Relaxed point defects in Ca2SiO4 (I4/mmm)

Each is one defect in a periodic cell, named by the atoms that it adds and removes. Nearby atoms may have rearranged, and its site needn't be the most stable one. Unless it was free, the lattice is the bulk crystal's, which may come from another functional.

One interstitial Co atom (Ca18CoO36Si9, charge +4, atomic moments summing to 2.8 μB), loosely relaxed in r2SCAN:
64
Lattice="-5.3498 -5.3498 -5.8191 -5.3498 5.3498 -5.8191 5.3498 -5.3498 -5.8191" pbc="T T T"
O -5.306 -5.277 -15.67
Ca -1.783 -5.412 -13.313
Ca -5.311 -5.347 -13.329
O -3.431 -3.564 -13.349
Ca -5.328 -1.786 -13.336
Ca -1.783 -1.74 -13.301
O -1.783 -7.267 -11.725
O -7.133 -1.731 -11.73
O -3.542 -5.375 -11.609
O -0.024 -5.375 -11.609
O -5.326 -3.577 -11.614
Si -3.595 -3.576 -11.628
O -3.546 -1.78 -11.566
O -0.019 -1.78 -11.566
Si -7.133 -0.001 -11.41
O -1.783 -3.56 -11.239
Ca -1.783 -5.851 -10.065
Ca -1.783 -1.243 -10.076
Ca -1.783 -8.91 -9.952
O 0.049 -7.21 -9.865
Ca -5.346 -1.79 -9.905
O -3.61 0.073 -9.85
O -3.593 -3.64 -9.751
O 0.027 -3.641 -9.751
O -7.132 -0.051 -9.732
Co -1.783 -3.519 -9.339
O -1.782 -2.195 -8.101
O -1.783 -5 -8.05
O -5.299 -5.391 -7.615
O 1.734 -5.39 -7.615
Ca 3.567 -3.574 -7.578
O -5.295 -1.778 -7.629
O 1.73 -1.779 -7.628
O -1.783 1.772 -7.615
Ca -3.605 0.002 -7.51
O -5.484 1.786 -7.53
Ca -3.587 3.564 -7.516
Ca -3.636 -3.606 -7.417
Ca 0.071 -3.606 -7.417
Si -5.298 -5.319 -5.856
Si 1.732 -5.319 -5.856
O 3.567 -5.223 -5.909
Si -5.301 -1.834 -5.866
O -3.484 -1.786 -5.863
O -0.082 -1.786 -5.863
Si 1.735 -1.834 -5.866
O -1.783 -0.074 -5.913
O -3.494 -5.37 -5.84
O -0.072 -5.37 -5.84
O -5.28 -3.576 -5.841
O 1.714 -3.576 -5.841
Si -5.321 1.773 -5.809
O -3.59 1.773 -5.795
Si -1.783 1.772 -5.838
O -1.783 -3.573 -5.746
Si -1.783 -1.799 -5.569
Ca -3.577 -0.022 -4.083
Ca 0.012 -0.022 -4.082
O -1.783 1.772 -4.074
Ca -3.57 3.559 -4.086
Ca -3.596 -3.575 -4.036
Ca 0.03 -3.575 -4.036
O 1.734 -1.86 -4.046
O -1.783 -1.753 -3.9

One interstitial Co atom (Ca48CoO96Si24, atomic moments summing to 0.9 μB), relaxed in r2SCAN:
169
Lattice="-10.6996 7.1331 0 -10.6996 -7.1331 0 0 7.1331 11.6383" pbc="T T T"
O -10.7 -5.348 0.003
Si -14.263 -3.566 0.002
O -12.483 -3.566 0.005
Si -10.703 -3.566 0.002
O -8.921 -3.566 0.008
O -14.266 -1.785 0.003
O -10.7 -1.785 0.003
O -12.483 -0.005 0
O -1.783 0.005 0
O -3.566 1.786 0.003
O -12.483 3.567 0.044
O -5.345 3.567 0.008
Ca -16.046 -1.781 1.701
Ca -12.483 -1.78 1.708
Ca -8.92 -1.781 1.701
Ca -5.376 -1.764 1.671
Ca -19.619 1.781 1.701
Ca -16.075 1.764 1.671
Ca -12.483 1.778 1.699
Ca -8.89 1.764 1.671
Ca -5.346 1.781 1.701
Ca -1.783 1.78 1.708
Ca -12.483 5.355 1.699
Ca -8.89 5.368 1.671
O -14.264 -3.566 1.813
O -10.701 -3.566 1.813
O -7.127 -3.566 1.803
O -17.833 0 1.798
O -14.275 0.001 1.804
O -10.691 0.001 1.804
O -7.133 0 1.798
O -3.575 0 1.804
O -14.392 3.567 1.752
O -10.573 3.567 1.753
O -7.139 3.566 1.803
O -10.691 7.133 1.804
Co -12.485 3.566 3.785
O -12.483 -1.777 4.02
O -8.918 -1.787 4.02
O -12.482 1.64 4.03
O -16.126 1.743 4.015
O -8.84 1.743 4.015
O -19.618 1.787 4.02
O -5.348 1.787 4.02
O -1.783 1.777 4.02
Ca -14.709 3.567 4.03
Ca -10.259 3.567 4.03
O -5.348 5.346 4.02
O -16.126 5.391 4.015
O -8.839 5.39 4.015
O -12.483 5.492 4.03
Ca -10.709 -3.566 4.121
Ca -14.273 -0.003 4.119
Ca -10.693 -0.003 4.119
Ca -7.133 0 4.119
Ca -17.906 3.567 4.125
Ca -7.06 3.567 4.126
Ca -3.557 3.567 4.121
Ca -14.273 7.136 4.119
Ca -10.693 7.136 4.119
Ca -7.133 7.133 4.119
Si -12.483 -1.784 5.83
O -10.702 -1.784 5.824
Si -8.925 -1.781 5.835
O -8.923 -0.005 5.836
O -17.85 1.764 5.849
Si -16.075 1.762 5.846
O -14.289 1.799 5.802
Si -12.483 1.772 5.825
O -10.677 1.799 5.803
Si -8.891 1.763 5.846
O -7.115 1.764 5.848
Si -5.342 1.781 5.835
O -3.565 1.784 5.824
O -19.619 3.567 5.831
O -16.126 3.567 5.845
O -12.483 3.567 5.824
O -8.84 3.567 5.845
O -5.346 3.567 5.831
O -1.783 3.567 5.819
O -14.289 5.334 5.803
O -10.677 5.334 5.803
O -3.564 5.349 5.824
O -17.851 5.369 5.848
Si -16.075 5.371 5.846
Si -12.483 5.361 5.825
Si -8.89 5.371 5.846
O -7.115 5.369 5.849
Si -5.341 5.352 5.835
O -16.043 7.138 5.837
O -8.923 7.138 5.837
O -5.343 7.128 5.836
Si -12.483 8.917 5.83
O -10.702 8.917 5.824
Si -8.924 8.914 5.835
O -12.483 -0.007 5.859
O -12.483 7.14 5.859
Ca -14.264 0 7.529
Ca -10.702 0 7.529
Ca -7.133 0 7.538
Ca -17.845 3.566 7.532
Ca -14.274 3.566 7.5
Ca -10.692 3.566 7.5
Ca -7.121 3.566 7.532
Ca -3.557 3.566 7.531
Ca -14.264 7.133 7.529
Ca -10.702 7.133 7.529
Ca -7.133 7.133 7.538
Ca -10.709 10.7 7.531
O -16.052 1.775 7.637
O -12.483 1.793 7.618
O -8.913 1.775 7.637
O -5.334 1.787 7.64
O -19.632 5.346 7.64
O -12.483 5.34 7.618
O -5.334 5.346 7.64
O -1.783 5.337 7.636
O -16.053 5.359 7.637
O -8.913 5.359 7.637
O -12.483 8.929 7.636
O -8.932 8.92 7.64
O -10.704 0.013 9.828
O -14.264 3.567 9.829
O -10.702 3.566 9.829
O -7.169 3.567 9.818
O -17.833 7.133 9.827
O -14.261 7.121 9.828
O -10.704 7.12 9.828
O -7.133 7.133 9.827
O -3.562 7.146 9.828
O -14.248 10.7 9.832
O -10.717 10.7 9.832
O -7.097 10.7 9.818
Ca -12.483 1.792 9.933
Ca -8.923 1.789 9.936
Ca -16.042 5.345 9.936
Ca -12.483 5.342 9.933
Ca -8.923 5.345 9.935
Ca -1.783 5.347 9.942
Ca -19.615 5.356 9.932
Ca -5.351 5.355 9.932
Ca -16.05 8.911 9.932
Ca -12.483 8.92 9.941
Ca -8.915 8.911 9.932
Ca -5.343 8.922 9.936
Si -10.701 0.002 11.634
Si -7.142 3.567 11.623
O -5.376 3.567 11.574
O -17.825 5.351 11.631
O -7.141 5.351 11.631
O -3.571 5.356 11.621
O -19.614 7.135 11.629
Si -17.833 7.133 11.627
O -16.051 7.132 11.629
Si -14.265 7.131 11.634
Si -10.701 7.131 11.634
O -8.915 7.132 11.629
Si -7.133 7.133 11.627
O -5.351 7.135 11.629
Si -3.565 7.135 11.634
O -17.841 8.915 11.63
O -14.27 8.91 11.622
O -10.695 8.91 11.622
O -7.125 8.915 11.63
Si -14.285 10.7 11.628
Si -10.681 10.7 11.628
O -8.891 10.7 11.574
Si -7.124 10.7 11.623
O -10.695 12.489 11.621
